Relaxed crystal structures

VF4 (P21/c), relaxed in r2SCAN+U:
{"group": "P2_1/c", "cell": {"a": 5.374, "b": 5.032, "c": 5.351, "beta": 118.02}, "sites": [["V", "2a", 0, 0, 0], ["F", "4e", 0.0946, 0.1948, 0.3434], ["F", "4e", 0.3434, 0.8874, 0.1411]]}

AgVF6 (R-3), relaxed in r2SCAN+U:
{"group": "R-3", "cell": {"a": 5.144, "c": 14.597}, "sites": [["V", "3a", 0, 0, 0], ["Ag", "3b", 0, 0, 0.5], ["F", "18f", 0.2924, 0.2741, 0.0711]]}

MnVF8 (C2/m), relaxed in r2SCAN+U:
{"group": "C2/m", "cell": {"a": 9.566, "b": 5.594, "c": 4.772, "beta": 91.03}, "sites": [["Mn", "2a", 0, 0, 0], ["V", "2d", 0, 0.5, 0.5], ["F", "4i", 0.1604, 0, 0.184], ["F", "4i", 0.3438, 0, 0.675], ["F", "8j", 0.0668, 0.2694, 0.7365]]}

AgVF8 (P-1), relaxed in r2SCAN+U:
{"group": "P-1", "cell": {"a": 5.479, "b": 6.545, "c": 4.673, "alpha": 78.2, "beta": 76.12, "gamma": 53.51}, "sites": [["Ag", "1a", 0, 0, 0], ["V", "1g", 0, 0.5, 0.5], ["F", "2i", 0.1688, 0.1841, 0.7248], ["F", "2i", 0.1111, 0.6004, 0.7316], ["F", "2i", 0.2851, 0.8769, 0.256], ["F", "2i", 0.3551, 0.3768, 0.2744]]}

BaVF7 (P312), relaxed in r2SCAN+U:
{"group": "P312", "cell": {"a": 4.706, "c": 6.726}, "sites": [["V", "1a", 0, 0, 0], ["Ba", "1d", "1/3", "2/3", 0.5], ["F", "1f", "2/3", "1/3", 0.5], ["F", "6l", 0.2984, -0.0113, 0.1571]]}

AgVF6 (P312), relaxed in r2SCAN+U:
{"group": "P312", "cell": {"a": 5.128, "c": 4.995}, "sites": [["V", "1a", 0, 0, 0], ["Ag", "1d", "1/3", "2/3", 0.5], ["F", "6l", 0.2876, 0.0068, 0.2082]]}

PbVF7 (Pm), relaxed in r2SCAN+U:
{"group": "Pm", "cell": {"a": 4.396, "b": 5.545, "c": 5.064, "beta": 92.93}, "sites": [["Pb", "1a", 0, 0, 0], ["V", "1b", 0.3221, 0.5, 0.5249], ["F", "1a", 0.529, 0, 0.1533], ["F", "1b", 0.0859, 0.5, 0.8106], ["F", "1b", 0.5198, 0.5, 0.2387], ["F", "2c", 0.0619, 0.2709, 0.3828], ["F", "2c", 0.541, 0.2696, 0.6752]]}
